Trigonal BaAgCl6 from first principles

This crystal was modelled from BaAgF6 (R-3m; itself a constructed crystal) by replacing F by Cl.

How was it computed?
PBEsol: plane-wave DFT (our DFT code), gave the structure
HSE06: hybrid DFT (our DFT code), relaxed for itself
PET-MAD-S 1.6: machine-learned potential, relaxed for itself

Computing times, on virtual CPUs of a shared AMD EPYC server
Method | k-points | One run
PBEsol (our DFT code) | 7×7×7 | 38 s on 1 CPU
r2SCAN (our DFT code) | 7×7×7 | 34 s on 1 CPU
HSE06 (our DFT code) | 6×6×6 | 69 s on 6 CPUs
PET-MAD-S 1.6 | n/a | under 1 s on 1 CPU
One run is the wall time to compute the 8-atom cell from scratch, at fixed geometry with those k-points, plus any analysis of its bands, orbitals and charges, which differs between methods.

A machine-learned potential finds that this structure, once disturbed, distorts and gains at least 86 meV per atom. HSE06 tends to make a metal's bands too wide and its moments too large, so a GGA is often nearer to measurement. The density of states is a broadened average over interpolated bands, and can be 20% or more from the value at the Fermi level itself.

Where are the atoms?
The crystal is trigonal (R-3m). Its primitive cell in JSON:
{"lattice_angstrom": [[4.7364, 2.7345, 2.5841], [-4.7364, 2.7345, 2.5841], [0.0, -5.4691, 2.5841]], "species": ["Cl", "Cl", "Cl", "Cl", "Cl", "Cl", "Ag", "Ba"], "fractional": [[0.3085, 0.951, 0.3085], [0.6915, 0.049, 0.6915], [0.3085, 0.3085, 0.951], [0.6915, 0.6915, 0.049], [0.951, 0.3085, 0.3085], [0.049, 0.6915, 0.6915], [0.0, 0.0, 0.0], [0.5, 0.5, 0.5]]}

What does the calculation predict?
Property | Method and value
Formation energy (eV/atom) | PBEsol gives −1.083, HSE06 gives −0.963, PET-MAD-S 1.6 gives −1.226
Volume per atom (Å³) | PBEsol gives 25.10, HSE06 gives 26.71, PET-MAD-S 1.6 gives 26.27
Bulk modulus (GPa) | PBEsol gives 29, PET-MAD-S 1.6 gives 29
Density of states at E_F (states/eV per atom) | PBEsol gives 0.33, HSE06 gives 0.24

It has no band gap in PBEsol, and the states at the Fermi level are mainly Cl p. It has none in HSE06 either.

What is known of its stability?
At 0 K, PBEsol finds no imaginary vibration at the zone centre, though local-orbital PBEsol in the program SIESTA finds a vibration that is very soft or unstable.